Relaxed surfaces of AlVMoO7 (P-1)

Miller indices refer to the conventional cell with roughly a = 5.4 Å, b = 6.5 Å, c = 7.8 Å, alpha = 96.1°, beta = 90.0°, gamma = 101.8°. A slab's termination, or an adsorbate's site, needn't be the most stable one. Unless it was free, the lattice is the bulk crystal's, which may come from another functional.

A (010) slab (4 Al, 4 Mo, 28 O and 4 V atoms), relaxed in r2SCAN:
40
Lattice="5.4084 0 0 0.0159 7.8031 0 0 0 25.6462" pbc="T T F"
O 4.075 4.891 7.425
O 4.086 2.302 7.529
O 1.233 2.305 7.565
O 1.31 4.892 7.564
O 2.694 7.441 7.62
Al 5.374 3.657 7.847
Mo 2.67 1.419 8.129
V 2.722 5.661 8.085
O 0.024 7.771 9.295
O 5.243 3.673 9.641
O 2.825 5.516 9.742
O 2.693 1.521 9.823
Mo 0 0.023 10.99
V 0.041 3.523 11.277
O 0.064 1.766 11.626
Al 2.752 5.6 11.599
O 1.378 6.871 11.587
O 3.979 7.022 11.565
O 1.488 4.214 11.668
O 4.144 4.385 12.071
O 2.719 5.715 13.575
O 1.374 0.531 14.021
Al 4.111 4.5 14.047
O 5.375 5.886 13.978
O 2.884 3.078 14.081
O 0.076 3.229 14.059
V 1.413 6.577 14.369
Mo 1.438 2.274 14.656
O 4.154 0.777 15.823
O 4.037 4.584 15.904
O 1.62 6.428 16.005
O 1.43 2.33 16.352
Mo 4.177 0.878 17.517
V 4.14 4.439 17.562
Al 1.488 6.443 17.8
O 4.168 2.659 18.026
O 0.144 5.209 18.082
O 0.221 7.795 18.081
O 2.776 7.798 18.117
O 2.787 5.21 18.221

A (201) slab (10 Al, 10 Mo, 70 O and 10 V atoms), relaxed in r2SCAN:
100
Lattice="6.481 0 0 -0.7329 16.511 0 0 0 28.9455" pbc="T T F"
O 3.833 5.202 7.514
O 1.169 11.382 7.862
O 4.598 11.352 8.001
Al 2.862 11.046 8.46
O 2.78 9.32 8.785
V -0.312 11.331 8.776
O -0.559 15.426 8.96
Mo 3.587 5.148 9.178
O 2.704 3.645 9.576
O 2.656 6.749 9.693
O -0.21 9.95 9.725
O 5.139 5.147 9.938
O -0.262 12.691 9.867
O 2.749 11.847 10.007
O 3.735 14.25 10.124
V 2.877 8.394 10.2
Mo 5.449 14.438 10.235
O 0.795 2.165 10.379
O 4.479 2.134 10.626
Al 2.623 2.221 10.715
O 4.36 8.666 10.884
Al -0.28 8.807 11.139
O 2.563 0.451 11.264
O 1.643 8.921 11.334
V 5.957 2.376 11.399
O -0.211 7.042 11.449
Mo 2.713 12.6 11.625
O 5.784 15.313 11.756
O 1.763 14.163 11.867
O 6.075 4.026 12.215
O 3.737 5.812 12.194
O 2.497 3.035 12.318
O 4.303 12.543 12.27
Mo 5.426 5.732 12.357
O 1.786 11.377 12.479
V 1.971 15.853 12.5
O 6.101 1.285 12.648
O -0.254 9.626 12.746
O 3.485 15.981 13.142
Al 1.648 9.651 13.18
O 3.506 9.653 13.421
Al 5.373 16.123 13.384
O 1.59 7.888 13.783
O 0.82 16.205 13.775
Mo 2.498 3.403 14.038
V 5.023 9.828 14.048
O 5.645 6.217 14.059
O 1.723 5.1 14.177
O 5.317 14.401 14.153
O 2.764 13.217 14.438
O 4.129 3.31 14.507
O 1.576 2.126 14.793
O 5.17 11.427 14.768
V 1.869 6.699 14.897
O 1.247 10.31 14.886
Mo 4.395 13.124 14.908
O 6.073 0.322 15.17
O 5.303 8.639 15.163
O 3.386 6.874 15.524
Al 1.52 0.404 15.561
O 3.408 0.546 15.804
Al 5.245 6.876 15.765
O 0.665 6.901 16.2
O 0.792 15.242 16.297
V 4.921 0.674 16.445
O 5.107 5.15 16.466
Mo 1.467 10.795 16.589
O 4.396 13.492 16.627
O 2.589 3.984 16.676
O 0.818 12.501 16.73
O 3.156 10.715 16.751
O 5.129 2.364 17.078
O 1.109 1.214 17.19
Mo 4.18 3.927 17.321
O 0.623 9.485 17.496
V 0.936 14.151 17.547
O 5.249 7.606 17.612
O 4.33 16.076 17.682
Al 0.691 7.72 17.807
O 2.532 7.861 18.061
Al 4.269 14.306 18.231
O 2.414 14.393 18.319
O -0.383 14.362 18.566
Mo 1.444 2.089 18.711
V 4.016 8.133 18.746
O 3.158 2.277 18.822
O 4.144 4.68 18.938
O 1.753 11.38 19.008
O 0.674 3.836 19.079
O 0.621 6.577 19.22
O 4.236 9.778 19.252
O 4.188 12.882 19.369
Mo 3.306 11.379 19.768
O 0.971 1.101 19.986
V 0.724 5.196 20.169
O 4.113 7.207 20.161
Al 4.03 5.481 20.485
O 2.295 5.175 20.944
O 5.723 5.145 21.083
O 3.06 11.325 21.431

A (10-1) slab (6 Al, 6 Mo, 42 O and 6 V atoms), relaxed in r2SCAN:
60
Lattice="6.481 0 0 -2.0231 9.2669 0 0 0 29.3007" pbc="T T F"
O 1.094 1.352 7.457
O 3.766 3.834 8.047
Mo 0.745 1.704 9.059
O 5.529 1.474 9.274
O 1.144 3.442 9.366
V 3.905 4.278 9.546
O -1.018 4.929 9.753
O 2.6 5.545 9.926
Al 0.762 5.05 10.084
O 1.652 0.425 10.151
O 0.708 6.935 10.324
O 4.429 7.501 10.489
O 3.685 2.825 10.64
Al 2.609 7.195 10.712
O 2.293 8.965 10.813
V -0.542 8.092 10.887
Mo 4.462 1.372 11.473
O 0.707 4.589 11.836
O 6.06 1.711 11.968
O 2.594 6.784 12.457
O -0.393 8.192 12.534
O 3.609 1.21 13.013
O 4.66 4.265 13.092
Mo -0.168 4.523 13.361
O -0.012 6.114 14.094
V 2.75 7.073 14.083
O 0.601 3.223 14.421
O 4.249 7.677 14.378
Al -0.377 7.891 14.427
O 1.531 8.24 14.552
O 1.636 0.479 14.749
Al 3.545 0.828 14.873
O 5.399 1.042 14.922
O 2.567 5.495 14.88
V 0.417 1.645 15.218
O 3.18 2.605 15.206
Mo 3.336 4.195 15.94
O 4.989 4.454 16.209
O -0.441 7.508 16.288
O 3.561 0.526 16.766
O 0.574 1.934 16.844
O 3.589 7.007 17.333
O 2.461 4.129 17.465
Mo -1.294 7.346 17.827
V 3.709 0.627 18.414
O -1.148 9.02 18.487
Al 0.559 1.523 18.589
O -0.518 5.893 18.661
O 5.22 1.217 18.812
O 2.459 1.783 18.977
O 1.515 8.294 19.149
Al 2.406 3.668 19.217
O 0.568 3.174 19.375
O 4.186 3.789 19.547
V -0.738 4.441 19.754
O 2.023 5.276 19.935
O 4.12 7.245 20.027
Mo 2.423 7.014 20.242
O -0.598 4.884 21.254
O 2.074 7.366 21.843

A (10-2) slab (8 Al, 8 Mo, 56 O and 8 V atoms), relaxed in r2SCAN:
80
Lattice="6.481 0 0 -3.1275 12.9525 0 0 0 26.9102" pbc="T T F"
O 2.981 7.758 7.042
O 1.845 12.444 7.372
O -0.788 9.835 7.742
O 0.911 5.791 7.792
O 3.604 5.154 8.036
Mo 2.566 6.604 8.183
O 5.585 3.648 8.404
O 1.884 3.144 8.543
O 3.76 1.672 8.63
V 5.091 0.365 8.672
O 0.171 1.051 8.708
Al 3.792 3.486 8.762
V 0.577 4.328 8.765
O -0.81 12.447 8.861
Al 1.948 1.246 8.998
Mo -1.195 10.695 9.128
O 3.581 10.54 9.346
O 2.635 7.263 9.814
O 1.714 12.275 10.132
O 0.668 4.886 10.312
O 3.781 3.838 10.507
O -0.326 9.836 10.583
O 1.909 1.488 10.79
O 2.336 9.427 11.394
Mo 2.482 11.2 11.434
O 4.505 7.85 11.608
O 0.734 7.274 11.728
Al 2.644 7.663 11.705
V -0.497 8.565 11.823
O -2.409 11.699 11.812
O 5.821 1.527 11.99
V 3.881 4.553 12.011
O 2.645 5.78 12.081
Mo 0.978 1.883 12.24
O -1.119 5.233 12.177
Al 0.741 5.437 12.159
O 1.085 3.619 12.461
O 1.563 11.548 12.904
O 3.689 3.25 13.212
O -0.418 9.229 13.333
O 2.667 7.966 13.577
O 1.688 0.993 13.699
O 0.686 5.647 14.006
O 4.292 0.625 14.449
Mo 4.399 2.36 14.671
O 3.369 11.963 14.734
O -0.396 11.416 14.829
Al 1.508 11.759 14.751
O -0.445 2.716 14.92
V -1.632 12.643 14.899
O 4.659 5.497 15.099
V 2.747 8.63 15.088
Al -0.395 9.533 15.205
O 1.516 9.922 15.183
O -2.255 9.346 15.302
Mo -0.233 5.996 15.476
O -0.087 7.769 15.516
O 3.467 2.755 16.12
O 2.575 7.36 16.327
O 1.596 0.406 16.403
O 1.581 12.31 16.599
O 0.535 4.921 16.778
O -0.386 9.933 17.096
O -1.332 6.656 17.564
Mo 3.444 6.501 17.782
Al 3.428 2.997 17.912
O 3.059 4.749 18.049
Al 1.585 0.758 18.148
V 1.672 12.868 18.145
O 5.205 3.192 18.202
V 0.286 3.878 18.239
O 1.617 2.571 18.28
O 3.492 1.099 18.367
O 6.272 0.595 18.506
Mo -0.317 10.592 18.728
O -1.354 12.042 18.874
O 1.339 11.405 19.118
O 3.037 7.36 19.168
O 0.404 4.752 19.539
O -0.731 9.438 19.869

A (01-1) slab (4 Al, 4 Mo, 28 O and 4 V atoms), relaxed in r2SCAN:
40
Lattice="5.4084 0 0 1.3393 9.4441 0 0 0 26.3316" pbc="T T F"
O 1.051 1.978 7.123
O 3.435 8.935 7.964
V 1.571 1.201 8.382
O 3.031 1.914 8.947
O 4.222 6.263 8.928
Mo 4.09 7.889 9.345
O 0.268 1.158 9.644
O 1.719 5.544 9.614
O 5.663 8.405 9.978
Al 4.203 2.281 10.209
O 5.374 3.602 10.523
O 2.869 8.171 10.611
Mo 1.467 4.487 10.883
O 2.85 3.385 11.028
Al 1.465 9.317 11.066
O 4.112 1.098 11.61
O 1.332 0.922 12.103
O 1.288 5.434 12.471
O 6.475 8.183 12.511
V 2.807 1.097 12.829
V 1.31 6.903 13.503
O 4.39 9.26 13.821
O 2.828 2.565 13.861
O 2.784 7.078 14.229
O 5.413 6.902 14.722
O 1.267 4.615 15.303
Al 3.991 8.127 15.266
Mo 2.649 3.512 15.449
O 2.587 9.273 15.721
O 4.151 4.397 15.808
Al 5.322 5.719 16.123
O 5.202 9.039 16.354
O 2.397 2.456 16.718
O 3.849 6.842 16.687
Mo 0.026 0.111 16.987
O 5.303 1.736 17.404
O 1.086 6.086 17.385
V 2.545 6.799 17.95
O 2.021 8.509 18.367
O 3.066 6.021 19.209

A (10-3) slab (10 Al, 10 Mo, 70 O and 10 V atoms), relaxed in r2SCAN with the first 40 atoms held:
100
Lattice="6.481 0 0 2.2491 17.4849 0 0 0 27.9049" pbc="T T F"
O 5.354 5.039 11.921
Al 0.736 5.262 11.874
O 2.644 5.645 11.864
O 1.581 11.723 11.868
V 3.849 4.369 12.024
O 5.032 14.004 11.981
O 1.068 3.513 12.437
O 6.176 9.439 12.435
O 5.781 1.358 12.622
Mo 0.949 1.771 12.696
Mo 7.782 15.714 12.864
O 2.949 16.127 12.937
O 2.554 8.045 13.124
O 7.662 13.972 13.122
V 4.881 13.116 13.535
O 3.698 3.481 13.578
O 3.377 12.446 13.638
O 7.149 5.762 13.692
O 6.086 11.84 13.695
Al 7.994 12.222 13.686
Al 6.112 10.009 14.219
O 1.54 10.391 14.21
O 6.957 16.469 14.213
O 1.678 1.266 14.327
O 4.249 9.785 14.267
V 2.745 9.116 14.37
O 6.445 8.259 14.783
O 5.071 14.186 14.781
O 4.677 6.105 14.968
Mo 6.325 6.517 15.041
Mo 4.428 2.976 15.209
O 6.076 3.389 15.282
O 4.308 1.234 15.468
O 7.931 12.792 15.47
V 1.527 0.377 15.881
O 2.594 8.227 15.924
O 6.045 10.509 16.037
O 4.982 16.587 16.04
Al 6.89 16.969 16.031
O 2.272 17.192 15.984
O 3.065 6.612 6.665
O 0.936 4.807 7.577
Mo 2.541 5.744 8
O 3.573 4.306 8.238
O 7.183 15.956 8.533
O 5.562 2.847 8.679
V 0.581 3.557 8.806
O 1.856 2.318 8.856
Al 3.766 2.696 9.097
O 2 11.461 9.132
O 4.588 13.459 9.188
O 3.738 0.894 9.271
O 2.563 6.782 9.423
O 0.114 0.301 9.469
V 7.295 17.08 9.62
Al 1.91 0.5 9.655
O 4.552 16.26 9.803
O 6.369 9.597 9.898
O 0.739 4.484 10.165
Mo 4.164 14.565 10.386
Mo 1.43 10.633 10.467
O 2.477 14.45 10.618
O 2.479 9.235 10.736
O 3.682 3.274 10.783
O 4.487 7.679 11.116
V 5.984 8.403 11.157
O 7.203 7.104 11.277
Al 2.645 7.486 11.308
O 7.06 16.382 11.289
O 1.862 1.037 11.383
O 3.514 3.71 16.522
O 7.047 5.849 16.616
Al 4.981 14.745 16.597
O 6.904 15.128 16.628
V 8.123 13.828 16.747
O 3.139 14.552 16.789
O 1.695 1.472 17.122
O 5.146 12.997 17.169
O 5.149 7.781 17.287
Mo 6.196 11.599 17.438
Mo 3.461 7.666 17.519
O 4.638 0.263 17.74
O 7.738 12.635 18.007
O 3.074 5.972 18.101
Al 3.467 4.246 18.25
V 6.812 5.151 18.285
O 5.263 4.446 18.436
O 5.063 15.449 18.482
O 1.638 3.853 18.634
O 3.038 8.772 18.717
Al 1.61 2.051 18.808
O 5.626 10.77 18.773
O 3.521 2.428 19.049
V 4.795 1.19 19.099
O 6.296 1.9 19.225
O 6.923 6.275 19.372
O 1.803 0.441 19.667
Mo 5.084 16.488 19.905
O 6.689 17.424 20.328
O 4.561 15.619 21.24

A (1-13) slab (10 Al, 10 Mo, 70 O and 10 V atoms), relaxed in r2SCAN with the first 38 atoms held:
100
Lattice="7.5458 0 0 -2.0382 15.258 0 0 0 27.1295" pbc="T T F"
O 2.685 0.912 11.314
O 0.028 1.284 11.389
V 1.489 2.051 11.389
Al 6.12 0.196 11.866
O 1.344 7.945 11.907
Mo 5.581 7.481 12.22
O 5.274 9.206 12.219
O 6.438 4.255 12.261
O 2.485 14.418 12.27
O 5.289 1.722 12.602
Mo 4.982 3.447 12.601
O 4.124 6.672 12.56
O -1.506 11.767 12.551
O 1.673 2.983 12.914
Al 4.443 10.731 12.955
V 1.528 8.877 13.432
O 2.989 9.643 13.432
O 0.332 10.016 13.507
O -0.864 7.174 13.565
O 3.575 12.252 13.623
O 4.771 15.094 13.564
O 0.918 12.624 13.697
V 2.379 13.391 13.698
O 4.272 4.027 14.216
Al -0.536 11.536 14.174
Mo 0.963 3.563 14.528
O 0.656 5.288 14.528
O 1.821 0.338 14.569
O 5.413 10.5 14.578
O 7.052 2.754 14.869
O 1.422 7.849 14.86
O -1.367 13.062 14.91
Mo -1.675 14.787 14.91
O 2.562 14.323 15.222
Al -0.175 6.813 15.264
V 4.456 4.959 15.741
O 5.917 5.725 15.741
O 3.26 6.098 15.815
O -0.061 15.039 6.261
O 4.469 0.867 7.265
Mo 2.588 0.778 7.457
O 1.596 2.316 7.457
O 6.038 7.097 7.868
O -0.153 4.822 8.487
O 3.091 10.8 8.547
O 6.693 2.108 8.624
Al 0.504 3.251 8.555
V 5.136 1.531 8.794
O 4.006 2.712 9.048
V 6.154 6.006 8.989
O 1.198 8.155 9.029
O 0.526 15.16 8.977
O 4.661 5.168 9.062
O 5.51 12.05 9.628
Mo 3.611 11.844 9.745
O 2.511 13.265 9.744
Al 3.298 4.311 9.763
O 1.599 3.138 9.975
O 2.205 5.666 9.96
O 3.707 8.126 10.12
O 5.11 0.472 10.179
Mo 2.138 7.47 10.249
Al 1.515 14.594 10.631
O 6.338 6.823 10.665
O 0.127 13.442 10.978
V -1.398 12.799 11.118
O 3.545 11.048 11.309
O 4.997 13.985 11.261
O 3.768 3.817 11.387
O 2.177 3.193 15.742
O 0.361 11.22 15.82
O -1.09 8.283 15.868
V 5.305 9.468 16.012
O 3.78 8.826 16.151
O 7.153 0.187 16.465
Al 2.391 7.674 16.499
Mo 1.769 14.798 16.88
O 0.835 6.538 16.951
O 0.2 14.142 17.009
O 3.74 1.344 17.169
O 4.346 3.872 17.154
Al 2.647 2.699 17.367
O 1.395 9.003 17.385
Mo 0.296 10.424 17.384
O 5.943 10.217 17.502
V 7.336 1.004 18.14
O 1.284 1.841 18.067
O 1.939 4.297 18.082
O 2.708 14.112 18.101
O 3.381 7.107 18.152
V 0.809 5.479 18.336
O 6.797 4.902 18.505
O 6.098 2.187 18.642
Al 5.441 3.759 18.574
O 0.816 11.468 18.582
O 5.414 15.171 19.262
O 4.349 4.694 19.673
Mo 3.357 6.231 19.672
O 1.476 6.142 19.864
O 3.968 7.228 20.868

A (-111) slab (6 Al, 6 Mo, 42 O and 6 V atoms), relaxed in r2SCAN:
60
Lattice="7.5458 0 0 2.1274 9.2435 0 0 0 29.661" pbc="T T F"
O 1.372 1.084 7.774
Mo 2.083 1.118 9.294
O 3.319 2.497 9.258
O 4.245 5.633 9.663
O 4.709 8.569 9.669
Al 3.455 4.089 10.01
O 1.8 4.557 10.319
O 0.835 1.531 10.406
O 6.734 4.353 10.584
V 4.322 7.086 10.605
O 2.808 7.24 11.328
V 8.061 4.543 11.42
O 4.116 3.621 11.592
O 5.457 6.943 11.817
O 2.699 0.953 12.338
O 8.04 6.147 12.292
O 7.484 0.109 12.637
O 0.731 3.162 12.577
Al 9.136 7.588 12.63
Mo 1.162 1.396 12.929
Mo 4.723 3.562 13.236
O 5.966 4.791 13.253
Al 6.498 6.559 13.336
O 5.353 1.829 13.361
O 7.418 8.189 13.381
O 2.406 7.09 14.149
O 3.346 4.045 14.165
V 5.16 0.38 14.379
O 5.054 7.038 14.467
O 1.383 1.363 14.67
O 7.4 6.08 14.991
O 3.73 0.406 15.194
V 3.624 7.064 15.282
O 6.378 0.354 15.512
O 5.438 3.399 15.496
Al 2.285 0.885 16.325
O 3.43 5.615 16.3
O 3.493 8.498 16.28
O 2.817 2.653 16.408
Mo 4.06 3.882 16.425
Mo 7.621 6.048 16.732
O 8.845 7.335 17.024
Al 9.321 9.099 17.031
O 8.053 4.282 17.084
O 6.085 6.491 17.323
O 0.744 1.297 17.369
O 3.326 0.501 17.844
O 4.668 3.823 18.069
V 0.722 2.901 18.241
O 5.976 0.204 18.333
V 4.461 0.358 19.056
O 2.049 3.091 19.077
O 6.984 2.887 19.342
O 7.948 5.913 19.255
Al 5.329 3.355 19.651
O 4.539 1.81 19.998
O 6.202 8.118 19.992
O 5.464 4.947 20.403
Mo 6.701 6.326 20.367
O 7.411 6.36 21.887

A (-111) slab (10 Al, 10 Mo, 70 O and 10 V atoms), relaxed in r2SCAN:
100
Lattice="7.5458 0 0 2.1274 9.2435 0 0 0 37.2824" pbc="T T F"
O 1.26 1.091 7.829
Mo 2.022 1.11 9.323
O 3.254 2.489 9.265
O 4.197 5.62 9.692
O 4.669 8.562 9.663
Al 3.373 4.086 10.018
O 1.708 4.571 10.245
O 0.808 1.5 10.485
O 6.655 4.308 10.636
V 4.277 7.085 10.612
O 2.764 7.26 11.329
V 8.018 4.547 11.404
O 3.957 3.595 11.621
O 5.417 6.955 11.821
O 7.997 6.15 12.27
O 2.722 0.97 12.365
O 0.761 3.194 12.569
O 7.529 0.099 12.743
Al 9.121 7.579 12.671
Mo 1.186 1.424 12.947
Mo 4.693 3.527 13.218
O 5.89 4.792 13.273
Al 6.469 6.565 13.325
O 7.44 8.182 13.425
O 5.465 1.89 13.529
O 2.413 6.979 14.135
O 3.45 3.909 14.323
V 5.235 0.367 14.469
O 5.068 7.066 14.476
O 1.44 1.48 14.685
O 7.365 5.97 14.932
O 3.783 0.426 15.245
V 3.63 7.06 15.278
O 6.426 0.269 15.603
O 5.589 3.551 16.059
O 3.477 8.542 16.188
Al 2.289 0.933 16.293
O 3.487 5.666 16.364
O 2.95 2.619 16.61
Mo 7.654 5.955 16.659
Mo 4.098 3.954 16.788
O 8.781 7.278 16.959
Al 9.41 9.004 17.2
O 0.688 1.39 17.3
O 8.331 4.335 17.268
O 6.199 6.338 17.45
O 3.159 0.336 17.863
O 5.808 0.28 18.223
V 8.158 2.859 18.278
O 4.4 4 18.506
O 2.694 8.406 18.776
V 4.354 0.304 19.005
O 6.704 2.883 19.059
O 1.807 2.827 19.419
O 8.44 6.068 19.833
O 4.278 1.773 19.982
O 6.309 8.072 20.014
Al 5.229 3.403 20.082
O 5.858 5.129 20.323
Mo 2.995 8.452 20.494
Mo 6.986 6.452 20.624
O 2.016 0.544 20.672
O 3.606 6.741 20.918
Al 2.677 2.23 20.989
O 3.616 3.865 21.094
O 9.05 8.855 21.224
O 6.086 2.894 21.679
O 1.184 2.737 22.038
V 3.464 5.347 22.004
O 7.274 6.437 22.35
O 3.526 1.683 22.597
V 7.277 2.796 22.814
O 2.026 5.34 22.806
O 3.643 8.498 22.959
O 4.68 5.428 23.148
O 7.046 1.273 23.753
O 7.2 4.224 23.858
Al 8.17 5.841 23.957
O 8.749 7.614 24.01
Mo 2.401 8.879 24.065
Mo 3.78 1.739 24.335
O 4.982 3.064 24.539
Al 5.518 4.828 24.611
O 6.333 9.213 24.713
O 2.244 2.193 24.918
O 6.642 6.256 25.012
O 1.676 5.451 25.462
O 3.137 8.812 25.661
V 6.621 7.86 25.879
O 4.33 5.146 25.953
O 7.984 8.098 26.646
V 2.816 5.321 26.67
O 4.158 1.663 26.798
O 5.386 7.836 27.038
Al 3.72 8.32 27.264
O 2.425 3.844 27.62
O 2.897 6.787 27.591
O 1.713 0.674 28.017
Mo 2.944 2.053 27.959
O 3.706 2.072 29.453

A (102) slab (8 Al, 8 Mo, 56 O and 8 V atoms), relaxed in r2SCAN:
80
Lattice="6.481 0 0 1.2902 13.288 0 0 0 26.5755" pbc="T T F"
O 4.67 5.96 7.07
O 2.916 11.843 7.167
O 6.098 11.69 7.348
O 2.066 7.026 7.73
O 3.304 0.592 7.904
V 4.485 12.198 7.906
Al 1.3 11.814 7.958
O 1.378 2.296 8.132
Mo 3.458 5.86 8.215
O 5.892 8.187 8.249
O 5.09 2.447 8.353
O 3.051 4.156 8.362
Al 3.229 2.259 8.528
O 1.468 10.03 8.479
Mo 1.026 8.327 8.682
O 6.454 0.07 8.928
V 6.514 1.791 8.988
O 4.298 11.616 9.453
O 4.018 6.51 9.8
O 3.177 2 10.282
O 1.194 7.796 10.348
O 0.293 2.604 10.603
O 3.929 9.142 10.817
O 2.113 11.074 10.98
Al 3.983 11.064 11.202
V 4.062 7.578 11.308
O 5.847 10.99 11.424
O 4.726 4.338 11.578
O 0.79 5.474 11.66
O 3.895 12.875 11.738
Mo 3.374 1.154 11.839
Mo 6.353 3.949 11.838
O 5.534 7.376 12
O 5.04 0.957 12.122
V 7.363 10.716 12.072
Al 0.916 7.317 12.198
O 2.823 7.171 12.495
O 0.986 9.116 12.561
O 2.591 2.251 13.069
O 3.734 10.599 13.057
O 6.472 3.454 13.518
O 7.615 11.802 13.506
O 2.739 4.937 14.014
O 0.902 6.882 14.081
Al 2.809 6.736 14.378
V 2.843 3.337 14.504
O 5.166 13.096 14.454
O 4.672 6.678 14.576
Mo 3.853 10.105 14.738
Mo 6.832 12.899 14.737
O 6.311 1.179 14.837
O 2.935 8.579 14.916
O 5.48 9.715 14.997
O 4.359 3.063 15.151
V 6.144 6.475 15.267
Al 6.223 2.99 15.374
O 1.612 2.979 15.596
O 6.277 4.911 15.758
O 3.432 11.449 15.973
O 2.531 6.257 16.227
O 7.029 12.053 16.293
O 6.188 7.543 16.775
O 5.908 2.437 17.122
O 2.462 0.695 17.648
V 3.692 12.262 17.588
Mo 2.699 5.726 17.893
Al 6.977 11.795 18.048
O 2.257 4.023 18.096
O 7.155 9.897 18.213
O 5.116 11.607 18.223
O 4.314 5.866 18.327
Mo 6.748 8.193 18.36
O 2.347 11.758 18.444
Al 2.425 2.24 18.618
O 5.612 0.173 18.671
V 5.721 1.855 18.669
O 1.659 7.027 18.846
O 4.108 2.363 19.227
O 0.809 2.21 19.408
O 5.536 8.093 19.506

A (103) slab (10 Al, 10 Mo, 70 O and 10 V atoms), relaxed in r2SCAN with the first 46 atoms held:
100
Lattice="6.481 0 0 2.3946 17.8585 0 0 0 28.4494" pbc="T T F"
O 6.644 10.663 11.835
Al 5.012 14.391 11.816
O 3.884 5.546 11.883
O 0.76 1.549 11.974
Al 2.026 10.562 12.04
O 6.876 14.29 12.022
O 3.934 10.334 12.347
O 5.08 16.131 12.542
O 1.254 6.425 12.611
V 1.899 13.959 12.613
O 2.089 12.319 12.689
Mo 5.904 17.659 12.777
O 4.863 2.835 13.095
O 7.552 17.347 13.058
Mo 6.511 2.523 13.375
V 4.035 6.223 13.54
O 3.844 7.864 13.463
O 4.68 13.758 13.542
O 0.854 4.051 13.611
O 2 9.848 13.806
O 5.539 5.892 14.131
Al 3.908 9.62 14.113
O 2.78 0.775 14.179
Al 0.921 5.792 14.337
O 5.771 9.52 14.318
O 2.05 14.637 14.27
O 2.83 5.564 14.643
O 3.975 11.36 14.838
O 6.631 1.654 14.907
V 7.275 9.189 14.909
O 7.466 7.548 14.986
Mo 4.8 12.889 15.074
O 6.448 12.577 15.354
O 6.153 15.923 15.392
Mo 7.801 15.611 15.672
V 2.931 1.453 15.836
O 2.74 3.093 15.76
O 3.575 8.987 15.839
O 8.625 17.14 15.907
O 0.895 5.078 16.102
O 4.435 1.122 16.428
Al 2.804 4.85 16.409
O 4.07 13.863 16.476
Al 6.298 1.021 16.633
O 4.667 4.749 16.615
O 7.426 9.866 16.566
O 2.733 11.203 7.545
O 6.028 14.915 7.509
O 6.122 17.378 8.608
O 3.359 13.556 8.932
V 6.337 15.664 8.866
Mo 3.308 11.78 9.009
O 3.636 6.77 9.321
O 2.033 1.615 9.392
O 4.449 4.191 9.447
O 7.953 15.353 9.385
Al 3.776 0.959 9.54
O 4.839 10.735 9.514
O 5.565 1.41 9.622
Al 3.178 15.226 9.825
O 6.482 6.234 9.97
O 5.03 15.159 10.078
O 3.207 17.174 10.135
V 0.655 0.967 10.204
Mo 4.635 5.705 10.166
O 2.224 11.271 10.311
O 1.853 8.781 11.143
O 3.501 0.721 11.273
Mo 7.202 7.432 11.266
V 5.147 11.014 11.254
O 4.897 12.65 11.259
O 3.115 14.636 11.548
O 5.727 8.117 11.713
O 5.583 7.295 16.737
O 1.715 0.776 16.901
O 6.414 2.762 17.191
V 6.164 4.398 17.195
Mo 4.108 7.98 17.183
O 7.81 14.691 17.176
O 2.977 6.631 17.307
O 2.606 4.14 18.138
V 4.174 14.445 18.245
Mo 6.675 9.706 18.284
O 4.017 16.096 18.315
O 6.281 0.253 18.372
O 4.829 9.178 18.479
Al 1.651 0.186 18.625
O 5.745 14.002 18.827
O 6.471 4.677 18.936
Al 7.535 14.453 18.909
O 6.861 11.221 19.002
O 3.357 0.059 19.064
O 1.194 8.642 19.128
O 2.796 13.797 19.057
Mo 1.521 3.631 19.441
O 1.471 1.856 19.517
V 7.368 17.606 19.583
O 7.583 15.893 19.841
O 5.283 0.497 20.94
O 2.097 4.209 20.904
